Relaxed surfaces of YB12 (Fm-3m)

Miller indices refer to the conventional cell with roughly a = 7.5 Å. A slab's termination, or an adsorbate's site, needn't be the most stable one. Unless it was free, the lattice is the bulk crystal's, which may come from another functional.

A (100) slab (72 B and 6 Y atoms), relaxed in r2SCAN with the first 42 atoms held:
78
Lattice="7.4906 0 0 0 7.4906 0 0 0 25.2709" pbc="T T F"
B 2.905 0 6.571
B 4.586 0 6.571
B 3.745 1.4 6.606
B 0 2.346 6.59
B 0.843 3.745 6.561
B 6.648 3.745 6.561
B 0 5.145 6.59
B 3.745 6.091 6.606
B 0 0.957 7.443
B 3.745 2.788 7.448
B 3.745 4.703 7.448
B 0 6.533 7.443
B 1.455 0 7.604
B 6.036 0 7.604
B 2.288 3.745 7.597
B 5.203 3.745 7.597
B 1.25 1.262 8.852
B 6.24 1.262 8.852
B 2.487 2.489 8.851
B 5.004 2.489 8.851
B 2.487 5.002 8.851
B 5.004 5.002 8.851
B 1.25 6.228 8.852
B 6.24 6.228 8.852
Y 3.745 0 9.074
Y 0 3.745 9.067
B 1.265 0 10.145
B 6.226 0 10.145
B 0 1.265 10.145
B 3.745 2.48 10.145
B 2.48 3.745 10.145
B 5.01 3.745 10.145
B 3.745 5.01 10.145
B 0 6.226 10.145
B 2.48 0 11.361
B 5.01 0 11.361
B 3.745 1.265 11.361
B 0 2.48 11.361
B 1.265 3.745 11.361
B 6.226 3.745 11.361
B 0 5.01 11.361
B 3.745 6.226 11.361
Y 0 0 12.623
B 2.502 1.277 12.642
B 4.989 1.277 12.642
B 1.291 2.501 12.629
B 6.2 2.501 12.629
Y 3.745 3.745 12.65
B 1.291 4.99 12.629
B 6.2 4.99 12.629
B 2.502 6.214 12.642
B 4.989 6.214 12.642
B 2.495 0 13.896
B 4.996 0 13.896
B 3.745 1.27 13.931
B 0 2.526 13.858
B 1.298 3.745 13.9
B 6.192 3.745 13.9
B 0 4.965 13.858
B 3.745 6.22 13.931
B 1.258 0 15.043
B 6.233 0 15.043
B 0 1.309 14.996
B 0 6.182 14.996
B 3.745 2.358 15.324
B 2.386 3.745 15.302
B 5.105 3.745 15.302
B 3.745 5.133 15.324
B 2.215 2.234 16.113
B 5.276 2.234 16.113
B 2.215 5.257 16.113
B 5.276 5.257 16.113
Y 0 3.745 16.242
Y 3.745 0 16.282
B 0.988 1.099 16.387
B 6.503 1.099 16.387
B 0.988 6.392 16.387
B 6.503 6.392 16.387

A (100) slab (72 B and 6 Y atoms), relaxed in r2SCAN with the first 44 atoms held:
78
Lattice="7.4906 0 0 0 7.4906 0 0 0 25.2709" pbc="T T F"
B 0.999 1.088 6.385
B 6.491 1.088 6.385
B 0.999 6.402 6.385
B 6.491 6.402 6.385
Y 3.745 0 6.5
Y 0 3.745 6.528
B 2.218 2.233 6.67
B 5.273 2.233 6.67
B 2.218 5.258 6.67
B 5.273 5.258 6.67
B 3.745 2.359 7.468
B 2.388 3.745 7.485
B 5.103 3.745 7.485
B 3.745 5.131 7.468
B 1.262 0 7.734
B 6.228 0 7.734
B 0 1.309 7.767
B 0 6.182 7.767
B 2.5 0 8.881
B 4.99 0 8.881
B 3.745 1.276 8.866
B 0 2.534 8.898
B 1.304 3.745 8.886
B 6.187 3.745 8.886
B 0 4.957 8.898
B 3.745 6.214 8.866
Y 0 0 10.145
B 2.48 1.265 10.145
B 5.01 1.265 10.145
B 1.265 2.48 10.145
B 6.226 2.48 10.145
Y 3.745 3.745 10.145
B 1.265 5.01 10.145
B 6.226 5.01 10.145
B 2.48 6.226 10.145
B 5.01 6.226 10.145
B 2.48 0 11.41
B 5.01 0 11.41
B 3.745 1.265 11.41
B 0 2.48 11.41
B 1.265 3.745 11.41
B 6.226 3.745 11.41
B 0 5.01 11.41
B 3.745 6.226 11.41
B 1.227 0 12.626
B 6.263 0 12.626
B 2.511 3.745 12.615
B 4.979 3.745 12.615
B 0 1.297 12.677
B 3.745 2.453 12.665
B 3.745 5.038 12.665
B 0 6.193 12.677
Y 3.745 0 13.706
Y 0 3.745 13.713
B 1.256 1.261 13.939
B 6.235 1.261 13.939
B 2.486 2.491 13.935
B 5.005 2.491 13.935
B 2.486 4.999 13.935
B 5.005 4.999 13.935
B 1.256 6.23 13.939
B 6.235 6.23 13.939
B 1.458 0 15.186
B 6.033 0 15.186
B 2.286 3.745 15.189
B 5.204 3.745 15.189
B 3.745 2.793 15.346
B 3.745 4.698 15.346
B 0 0.952 15.354
B 0 6.539 15.354
B 2.906 0 16.217
B 4.585 0 16.217
B 3.745 1.4 16.182
B 0 2.345 16.197
B 0.842 3.745 16.224
B 6.649 3.745 16.224
B 0 5.145 16.197
B 3.745 6.09 16.182

A (100) slab with O added as an adsorbate (72 B, 1 O and 6 Y atoms), relaxed in r2SCAN with the first 42 atoms held:
79
Lattice="7.4906 0 0 0 7.4906 0 0 0 25.2709" pbc="T T F"
B 2.905 0 6.571
B 4.586 0 6.571
B 3.745 1.4 6.606
B 0 2.346 6.59
B 0.843 3.745 6.561
B 6.648 3.745 6.561
B 0 5.145 6.59
B 3.745 6.091 6.606
B 0 0.957 7.443
B 3.745 2.788 7.448
B 3.745 4.703 7.448
B 0 6.533 7.443
B 1.455 0 7.604
B 6.036 0 7.604
B 2.288 3.745 7.597
B 5.203 3.745 7.597
B 1.25 1.262 8.852
B 6.24 1.262 8.852
B 2.487 2.489 8.851
B 5.004 2.489 8.851
B 2.487 5.002 8.851
B 5.004 5.002 8.851
B 1.25 6.228 8.852
B 6.24 6.228 8.852
Y 3.745 0 9.074
Y 0 3.745 9.067
B 1.265 0 10.145
B 6.226 0 10.145
B 0 1.265 10.145
B 3.745 2.48 10.145
B 2.48 3.745 10.145
B 5.01 3.745 10.145
B 3.745 5.01 10.145
B 0 6.226 10.145
B 2.48 0 11.361
B 5.01 0 11.361
B 3.745 1.265 11.361
B 0 2.48 11.361
B 1.265 3.745 11.361
B 6.226 3.745 11.361
B 0 5.01 11.361
B 3.745 6.226 11.361
Y 0 0.004 12.6
B 2.442 1.257 12.618
B 5.049 1.257 12.618
B 1.248 2.492 12.645
B 6.243 2.492 12.645
Y 3.745 3.742 12.623
B 1.309 4.986 12.632
B 6.182 4.986 12.632
B 2.514 6.22 12.647
B 4.977 6.22 12.647
B 3.745 1.294 13.821
B 0 4.995 13.839
B 2.469 0.024 13.889
B 5.022 0.024 13.889
B 0 2.545 13.936
B 1.303 3.759 13.918
B 6.188 3.759 13.918
B 3.745 6.296 13.961
B 3.745 2.504 15.005
B 0 6.241 14.98
B 1.265 0.007 15.118
B 6.225 0.007 15.118
B 0 1.389 15.194
B 2.477 3.768 15.248
B 5.014 3.768 15.248
B 3.745 5.2 15.322
B 2.228 5.211 16.119
B 5.262 5.211 16.119
B 1.378 1.294 16.189
B 6.112 1.294 16.189
Y 3.745 0.072 16.293
Y 0 3.762 16.252
B 2.645 2.417 16.446
B 4.846 2.417 16.446
B 0.943 6.288 16.415
B 6.548 6.288 16.415
O 3.745 2.345 17.433

A (100) slab with O added as an adsorbate (72 B, 1 O and 6 Y atoms), relaxed in r2SCAN with the first 42 atoms held:
79
Lattice="7.4906 0 0 0 7.4906 0 0 0 25.2709" pbc="T T F"
B 2.905 0 6.571
B 4.586 0 6.571
B 3.745 1.4 6.606
B 0 2.346 6.59
B 0.843 3.745 6.561
B 6.648 3.745 6.561
B 0 5.145 6.59
B 3.745 6.091 6.606
B 0 0.957 7.443
B 3.745 2.788 7.448
B 3.745 4.703 7.448
B 0 6.533 7.443
B 1.455 0 7.604
B 6.036 0 7.604
B 2.288 3.745 7.597
B 5.203 3.745 7.597
B 1.25 1.262 8.852
B 6.24 1.262 8.852
B 2.487 2.489 8.851
B 5.004 2.489 8.851
B 2.487 5.002 8.851
B 5.004 5.002 8.851
B 1.25 6.228 8.852
B 6.24 6.228 8.852
Y 3.745 0 9.074
Y 0 3.745 9.067
B 1.265 0 10.145
B 6.226 0 10.145
B 0 1.265 10.145
B 3.745 2.48 10.145
B 2.48 3.745 10.145
B 5.01 3.745 10.145
B 3.745 5.01 10.145
B 0 6.226 10.145
B 2.48 0 11.361
B 5.01 0 11.361
B 3.745 1.265 11.361
B 0 2.48 11.361
B 1.265 3.745 11.361
B 6.226 3.745 11.361
B 0 5.01 11.361
B 3.745 6.226 11.361
Y 7.484 0.005 12.611
B 2.486 1.275 12.638
B 4.999 1.277 12.63
B 1.282 2.496 12.637
B 6.215 2.493 12.636
Y 3.748 3.746 12.645
B 1.299 4.989 12.629
B 6.196 4.987 12.625
B 2.501 6.221 12.649
B 4.986 6.215 12.64
B 7.488 4.949 13.844
B 2.477 0.019 13.911
B 5.01 0.013 13.879
B 3.744 1.274 13.914
B 0.014 2.535 13.901
B 1.303 3.749 13.901
B 6.194 3.745 13.89
B 3.746 6.247 13.939
B 6.25 0.027 15.016
B 7.475 6.161 14.977
B 1.202 7.464 15.02
B 0.009 1.325 15.067
B 3.832 2.397 15.253
B 5.111 3.747 15.273
B 2.356 3.789 15.301
B 3.729 5.167 15.33
B 5.31 2.268 16.121
B 5.243 5.244 16.101
B 2.21 5.31 16.112
B 2.451 2.414 16.238
Y 7.455 3.821 16.229
Y 3.804 0.027 16.291
B 6.459 6.374 16.338
B 6.46 1.081 16.422
B 0.943 6.408 16.399
B 0.784 0.761 16.531
O 1.949 1.522 17.161

A (100) slab with O added as an adsorbate (72 B, 1 O and 6 Y atoms), relaxed in r2SCAN with the first 44 atoms held:
79
Lattice="7.4906 0 0 0 7.4906 0 0 0 25.2709" pbc="T T F"
B 0.999 1.088 6.385
B 6.491 1.088 6.385
B 0.999 6.402 6.385
B 6.491 6.402 6.385
Y 3.745 0 6.5
Y 0 3.745 6.528
B 2.218 2.233 6.67
B 5.273 2.233 6.67
B 2.218 5.258 6.67
B 5.273 5.258 6.67
B 3.745 2.359 7.468
B 2.388 3.745 7.485
B 5.103 3.745 7.485
B 3.745 5.131 7.468
B 1.262 0 7.734
B 6.228 0 7.734
B 0 1.309 7.767
B 0 6.182 7.767
B 2.5 0 8.881
B 4.99 0 8.881
B 3.745 1.276 8.866
B 0 2.534 8.898
B 1.304 3.745 8.886
B 6.187 3.745 8.886
B 0 4.957 8.898
B 3.745 6.214 8.866
Y 0 0 10.145
B 2.48 1.265 10.145
B 5.01 1.265 10.145
B 1.265 2.48 10.145
B 6.226 2.48 10.145
Y 3.745 3.745 10.145
B 1.265 5.01 10.145
B 6.226 5.01 10.145
B 2.48 6.226 10.145
B 5.01 6.226 10.145
B 2.48 0 11.41
B 5.01 0 11.41
B 3.745 1.265 11.41
B 0 2.48 11.41
B 1.265 3.745 11.41
B 6.226 3.745 11.41
B 0 5.01 11.41
B 3.745 6.226 11.41
B 3.746 2.463 12.637
B 2.506 3.755 12.617
B 4.993 3.755 12.62
B 1.221 7.484 12.63
B 6.27 7.484 12.613
B 0 1.299 12.68
B 3.745 5.045 12.67
B 7.49 6.191 12.683
Y 3.738 0 13.709
Y 0.009 3.742 13.727
B 1.271 1.263 13.934
B 6.202 1.253 13.907
B 2.511 2.471 13.897
B 4.991 2.469 13.888
B 2.462 5.007 13.949
B 5.035 5.02 13.931
B 1.203 6.239 13.985
B 6.262 6.252 13.955
B 2.321 3.687 15.128
B 5.245 3.714 15.109
B 1.428 0.049 15.235
B 6.011 0.038 15.199
B 7.464 1.039 15.335
B 3.78 2.79 15.334
B 3.767 4.673 15.341
B 7.448 6.625 15.453
B 2.905 0.01 16.191
B 3.776 1.401 16.18
B 7.197 2.419 16.188
B 6.666 3.9 16.226
B 3.753 6.078 16.171
B 4.578 7.484 16.246
B 1.012 3.89 16.263
B 7.458 5.338 16.538
O 1.171 4.934 17.17

A (100) slab (72 B and 6 Y atoms), relaxed in r2SCAN with the first 42 atoms held:
78
Lattice="7.4906 0 0 0 7.4906 0 0 0 25.2709" pbc="T T F"
B 2.905 0 6.571
B 4.586 0 6.571
B 3.745 1.4 6.606
B 0 2.346 6.59
B 0.843 3.745 6.561
B 6.648 3.745 6.561
B 0 5.145 6.59
B 3.745 6.091 6.606
B 0 0.957 7.443
B 3.745 2.788 7.448
B 3.745 4.703 7.448
B 0 6.533 7.443
B 1.455 0 7.604
B 6.036 0 7.604
B 2.288 3.745 7.597
B 5.203 3.745 7.597
B 1.25 1.262 8.852
B 6.24 1.262 8.852
B 2.487 2.489 8.851
B 5.004 2.489 8.851
B 2.487 5.002 8.851
B 5.004 5.002 8.851
B 1.25 6.228 8.852
B 6.24 6.228 8.852
Y 3.745 0 9.074
Y 0 3.745 9.067
B 1.265 0 10.145
B 6.226 0 10.145
B 0 1.265 10.145
B 3.745 2.48 10.145
B 2.48 3.745 10.145
B 5.01 3.745 10.145
B 3.745 5.01 10.145
B 0 6.226 10.145
B 2.48 0 11.361
B 5.01 0 11.361
B 3.745 1.265 11.361
B 0 2.48 11.361
B 1.265 3.745 11.361
B 6.226 3.745 11.361
B 0 5.01 11.361
B 3.745 6.226 11.361
Y 0 0.005 12.607
B 2.435 1.248 12.623
B 5.056 1.248 12.623
B 1.239 2.483 12.647
B 6.252 2.483 12.647
Y 3.745 3.75 12.605
B 1.31 4.994 12.623
B 6.18 4.994 12.623
B 2.506 6.229 12.646
B 4.984 6.229 12.646
B 3.745 1.278 13.813
B 0 5.024 13.814
B 2.459 0.022 13.903
B 5.032 0.022 13.903
B 0 2.543 13.948
B 1.287 3.767 13.903
B 6.204 3.767 13.903
B 3.745 6.288 13.948
B 3.745 2.513 14.981
B 0 6.258 14.982
B 1.278 0.006 15.192
B 6.213 0.006 15.192
B 2.468 3.751 15.192
B 5.023 3.751 15.192
B 0 1.432 15.29
B 3.745 5.177 15.289
B 1.493 1.405 16.131
B 5.998 1.405 16.131
B 2.252 5.151 16.13
B 5.238 5.151 16.13
Y 3.745 0.025 16.267
Y 0 3.772 16.269
B 2.805 2.456 16.413
B 4.686 2.456 16.413
B 0.941 6.203 16.413
B 6.55 6.203 16.413
